Relaxed structures: In0.5625Al0.4375As0.4375P0.5625/In0.5Al0.5As on AlP0.375Sb0.625(110)

Each layer is strained to the substrate's lattice, and an alloy is one quasirandom cell.

Bulk In0.5625Al0.4375As0.4375P0.5625, strained in its (110) plane (7 Al, 7 As, 9 In and 9 P atoms), relaxed in r2SCAN+rVV10:
32
Lattice="8.3467 0 0 0 11.804 0 0 0 8.0739" pbc="T T T"
As 2.092 4.324 0.891
In 4.131 6.001 0.927
P 6.355 10.365 0.882
Al 8.335 11.743 0.918
As 6.245 4.446 1.001
In 0.036 5.935 0.974
As 1.986 10.253 0.995
In 4.175 11.792 0.967
As 8.338 1.246 3.041
In 6.321 8.942 3.045
P 4.182 1.447 3.056
In 2.074 2.89 3.09
In 6.272 2.906 3.101
As 4.076 7.526 3.054
Al 2.037 8.909 3.097
As 0.111 7.371 3.153
P 6.36 4.531 5.069
Al 0.023 5.854 5.096
In 4.148 5.905 5.125
P 1.992 10.28 5.066
Al 0.027 11.699 5.127
In 4.141 11.733 5.08
P 1.983 4.415 5.171
P 6.351 10.386 5.17
As 8.34 7.495 6.946
P 0.11 1.365 7.039
P 4.068 1.563 7.024
Al 2.045 2.86 7.001
In 6.31 2.862 7.004
P 4.183 7.636 7.031
Al 2.092 8.87 7.001
Al 6.26 8.921 7.04

Bulk In0.5Al0.5As, strained in its (110) plane (8 Al, 16 As and 8 In atoms), relaxed in r2SCAN+rVV10:
32
Lattice="8.3467 0 0 0 11.804 0 0 0 8.268" pbc="T T T"
As 6.258 4.315 0.928
As 2.194 10.333 0.927
As 2.084 4.431 1.036
In 4.209 5.95 0.997
In 8.308 5.951 0.995
As 6.147 10.222 1.034
Al 4.206 11.742 1
In 8.311 11.745 0.997
As 4.175 1.25 3.1
In 2.125 2.893 3.139
In 6.224 2.892 3.137
As 8.24 7.499 3.099
In 2.123 8.901 3.137
Al 6.228 8.895 3.133
As 0.002 1.363 3.206
As 4.288 7.384 3.206
As 2.193 4.546 5.169
Al 4.206 5.951 5.201
In 8.31 5.951 5.203
As 6.258 10.333 5.169
Al 4.204 11.748 5.198
Al 8.314 11.755 5.2
As 6.146 4.431 5.28
As 2.086 10.443 5.28
As 8.24 1.477 7.122
As 4.175 7.497 7.123
As 4.286 1.364 7.232
In 2.123 2.893 7.199
Al 6.227 2.895 7.202
As 0.001 7.612 7.233
Al 2.119 8.908 7.202
Al 6.23 8.902 7.204

A superlattice of the two layers (30 Al, 46 As, 34 In and 18 P atoms), relaxed in r2SCAN:
128
Lattice="8.3467 0 0 0 11.804 0 0 0 32.6839" pbc="T T T"
As 6.255 4.358 0.88
In 4.171 5.965 0.929
P 6.347 10.315 0.919
As 2.09 4.392 1.011
In 0 5.941 0.966
As 1.989 10.273 1.04
Al 8.293 11.709 0.979
In 4.204 11.754 0.988
As 4.083 7.505 3.05
As 8.332 1.23 3.076
P 4.18 1.446 3.053
In 2.063 2.873 3.135
In 6.279 2.897 3.056
Al 2.034 8.885 3.109
In 6.324 8.903 3.081
As 0.105 7.342 3.171
P 6.357 4.508 5.046
Al 0.019 5.83 5.115
In 4.148 5.887 5.124
P 1.994 10.259 5.075
Al 0.025 11.677 5.149
In 4.141 11.722 5.083
P 1.981 4.398 5.211
P 6.347 10.373 5.188
P 0.109 1.35 7.049
P 4.068 1.538 7.046
Al 2.047 2.839 7.028
In 6.305 2.847 6.998
As 8.337 7.479 6.959
P 4.182 7.614 7.037
Al 2.095 8.85 7.008
Al 6.254 8.906 7.057
As 2.092 4.307 8.988
In 4.13 5.984 9.014
P 6.353 10.346 8.974
Al 8.332 11.723 8.99
As 6.244 4.427 9.075
In 0.035 5.921 9.062
As 1.986 10.238 9.069
In 4.175 11.776 9.078
As 8.336 1.226 11.101
As 4.079 7.518 11.136
In 6.327 8.926 11.141
P 4.184 1.428 11.184
In 2.073 2.866 11.178
In 6.276 2.888 11.182
As 0.116 7.351 11.246
Al 2.038 8.896 11.166
P 1.996 10.267 13.125
P 6.356 4.517 13.155
Al 0.031 5.832 13.193
In 4.149 5.881 13.191
Al 0.029 11.687 13.183
In 4.143 11.723 13.224
P 2.001 4.395 13.251
P 6.352 10.37 13.274
P 0.111 1.442 15.002
As 0 7.488 15.034
Al 2.121 8.848 15.043
Al 2.071 2.865 15.094
In 6.283 2.853 15.096
P 4.175 7.568 15.119
Al 6.228 8.861 15.11
P 4.071 1.49 15.25
As 2.193 10.313 17.029
As 2.087 4.354 17.052
In 0.003 5.945 17.148
In 4.167 5.979 17.141
As 6.146 10.281 17.148
In 0 11.77 17.105
Al 4.162 11.793 17.121
As 6.254 4.399 17.198
As 4.167 1.252 19.248
In 2.13 2.911 19.235
As 8.247 7.532 19.222
Al 6.225 8.933 19.247
As 0.003 1.378 19.33
In 6.213 2.897 19.331
As 4.281 7.411 19.35
In 2.126 8.932 19.274
As 2.191 4.565 21.272
Al 4.201 5.977 21.342
In 8.308 5.974 21.325
As 6.259 10.346 21.301
Al 4.202 11.759 21.338
Al 8.314 11.773 21.332
As 2.084 10.464 21.424
As 6.142 4.456 21.45
As 8.238 1.49 23.263
In 2.12 2.911 23.311
As 4.172 7.519 23.265
Al 2.114 8.928 23.345
Al 6.232 8.919 23.337
As 4.286 1.384 23.358
Al 6.229 2.912 23.356
As 0 7.627 23.362
As 6.26 4.333 25.345
As 2.193 10.346 25.345
As 2.084 4.444 25.424
In 4.207 5.966 25.402
In 8.31 5.967 25.392
As 6.147 10.242 25.433
Al 4.203 11.758 25.384
In 8.314 11.767 25.422
As 4.173 1.268 27.467
In 2.128 2.919 27.541
In 6.226 2.907 27.547
As 8.243 7.521 27.491
Al 6.231 8.911 27.529
As 0.007 1.384 27.646
As 4.292 7.396 27.613
In 2.127 8.916 27.562
Al 4.207 11.755 29.546
As 2.19 4.573 29.582
Al 4.215 5.982 29.622
In 8.308 5.973 29.59
As 6.264 10.347 29.56
Al 8.315 11.768 29.641
As 6.16 4.446 29.684
As 2.088 10.458 29.714
As 4.284 1.437 31.494
As 4.187 7.569 31.525
In 2.087 2.875 31.582
Al 6.257 2.902 31.599
As 8.342 7.614 31.631
Al 6.265 8.965 31.627
As 8.236 1.39 31.656
Al 2.092 8.931 31.651
